Relaxed structures: Ca2CdBi2

Films of Ca2CdBi2 were cut with (010) or (100) faces. Each has the bulk's composition, and bare surfaces. Indices refer to the conventional cell of the ordered crystal (Cmc21). The in-plane lattice was held at the bulk's, and all atoms relaxed.

The (010) surface of Ca2CdBi2 (Cmc21), 17.5 Å film, relaxed in HSE06:
20
Lattice="7.4674 0 0 0 4.746 0 0 0 28.7216" pbc="T T F"
Bi 1.636 2.373 6.577
Ca 4.801 2.373 6.702
Cd 2.366 0 8.078
Bi 5.413 0 8.673
Ca 0.099 2.373 9.431
Ca 3.718 2.373 10.297
Bi 1.702 0 11.159
Cd 6.273 0 11.697
Bi 5.295 2.373 13.076
Ca 1.296 2.373 13.429
Ca 5.03 0 15.292
Bi 1.561 0 15.645
Cd 2.54 2.373 17.024
Bi 5.436 2.373 17.563
Ca 7.451 0 18.424
Ca 3.833 0 19.291
Bi 1.679 2.373 20.048
Cd 6.1 2.373 20.643
Ca 1.067 0 22.019
Bi 5.37 0 22.145

The (010) surface of Ca2CdBi2 (Cmc21), 17.5 Å film, relaxed in PBEsol:
20
Lattice="7.236 0 0 0 4.7325 0 0 0 28.7216" pbc="T T F"
Bi 1.539 2.366 6.717
Ca 4.716 2.366 6.778
Cd 2.274 0 8.204
Bi 5.286 0 8.725
Ca 0.08 2.366 9.583
Ca 3.597 2.366 10.293
Bi 1.694 0 11.253
Cd 6.04 0 11.732
Bi 5.066 2.366 13.101
Ca 1.297 2.366 13.45
Ca 4.915 0 15.271
Bi 1.448 0 15.62
Cd 2.422 2.366 16.989
Bi 5.312 2.366 17.469
Ca 7.215 0 18.429
Ca 3.698 0 19.139
Bi 1.668 2.366 19.996
Cd 5.892 2.366 20.518
Ca 1.098 0 21.943
Bi 5.157 0 22.005

The (010) surface of Ca2CdBi2 (Cmc21), 17.5 Å film, relaxed in r2SCAN:
20
Lattice="7.4907 0 0 0 4.7301 0 0 0 28.7216" pbc="T T F"
Bi 1.645 2.365 6.596
Ca 4.802 2.365 6.72
Cd 2.385 0 8.106
Bi 5.428 0 8.683
Ca 0.103 2.365 9.431
Ca 3.732 2.365 10.322
Bi 1.705 0 11.169
Cd 6.296 0 11.681
Bi 5.335 2.365 13.082
Ca 1.27 2.365 13.438
Ca 5.016 0 15.284
Bi 1.589 0 15.64
Cd 2.551 2.365 17.041
Bi 5.451 2.365 17.553
Ca 7.477 0 18.4
Ca 3.849 0 19.291
Bi 1.682 2.365 20.039
Cd 6.131 2.365 20.616
Ca 1.056 0 22.001
Bi 5.391 0 22.126

The (100) surface of Ca2CdBi2 (Cmc21), 9.5 Å film, relaxed in HSE06:
40
Lattice="17.8192 0 0 0 7.4674 0 0 0 20.0991" pbc="T T F"
Bi 11.541 1.836 6.137
Bi 6.278 5.57 6.137
Bi 16.445 1.706 6.323
Bi 1.375 5.44 6.323
Cd 1.379 2.577 6.55
Cd 16.441 6.311 6.55
Ca 5.408 1.027 6.845
Ca 8.683 3.628 6.767
Ca 12.411 4.761 6.845
Ca 9.137 7.362 6.767
Ca 14.167 1.257 8.628
Ca 3.652 4.991 8.628
Ca 0.49 0.022 8.764
Bi 3.21 1.648 8.796
Ca 17.329 3.756 8.764
Bi 14.609 5.381 8.796
Cd 10.681 2.33 8.903
Cd 7.139 6.064 8.903
Bi 7.628 1.633 9.011
Bi 10.191 5.366 9.011
Bi 16.537 1.633 11.088
Bi 1.282 5.366 11.088
Cd 1.771 2.33 11.196
Cd 16.048 6.064 11.196
Ca 9.4 0.022 11.335
Bi 12.12 1.648 11.303
Ca 8.419 3.756 11.335
Bi 5.699 5.381 11.303
Ca 5.257 1.257 11.471
Ca 12.562 4.991 11.471
Ca 14.318 1.027 13.254
Ca 17.592 3.628 13.332
Ca 3.501 4.761 13.254
Ca 0.227 7.362 13.332
Cd 10.288 2.577 13.549
Cd 7.531 6.311 13.549
Bi 7.535 1.706 13.776
Bi 10.284 5.44 13.776
Bi 2.631 1.836 13.962
Bi 15.188 5.57 13.962

The (100) surface of Ca2CdBi2 (Cmc21), 9.5 Å film, relaxed in r2SCAN:
40
Lattice="17.776 0 0 0 7.4907 0 0 0 20.0991" pbc="T T F"
Bi 11.521 1.835 6.156
Bi 6.255 5.581 6.156
Bi 16.415 1.714 6.338
Bi 1.361 5.459 6.338
Cd 1.383 2.601 6.604
Cd 16.393 6.346 6.604
Ca 5.387 1.022 6.845
Ca 8.652 3.636 6.792
Ca 12.389 4.767 6.845
Ca 9.124 7.381 6.792
Ca 14.121 1.249 8.61
Ca 3.655 4.995 8.61
Ca 0.51 0.029 8.772
Bi 3.219 1.659 8.815
Ca 17.266 3.774 8.772
Bi 14.557 5.405 8.815
Cd 10.643 2.344 8.905
Cd 7.133 6.089 8.905
Bi 7.601 1.631 9.018
Bi 10.175 5.377 9.018
Bi 16.489 1.631 11.082
Bi 1.287 5.377 11.082
Cd 1.755 2.344 11.194
Cd 16.021 6.089 11.194
Ca 9.398 0.029 11.327
Bi 12.107 1.659 11.284
Ca 8.378 3.774 11.327
Bi 5.669 5.405 11.284
Ca 5.233 1.249 11.489
Ca 12.543 4.995 11.489
Ca 14.275 1.022 13.254
Ca 17.54 3.636 13.307
Ca 3.501 4.767 13.254
Ca 0.236 7.381 13.307
Cd 10.271 2.601 13.496
Cd 7.505 6.346 13.496
Bi 7.527 1.714 13.761
Bi 10.249 5.459 13.761
Bi 2.633 1.835 13.943
Bi 15.143 5.581 13.943
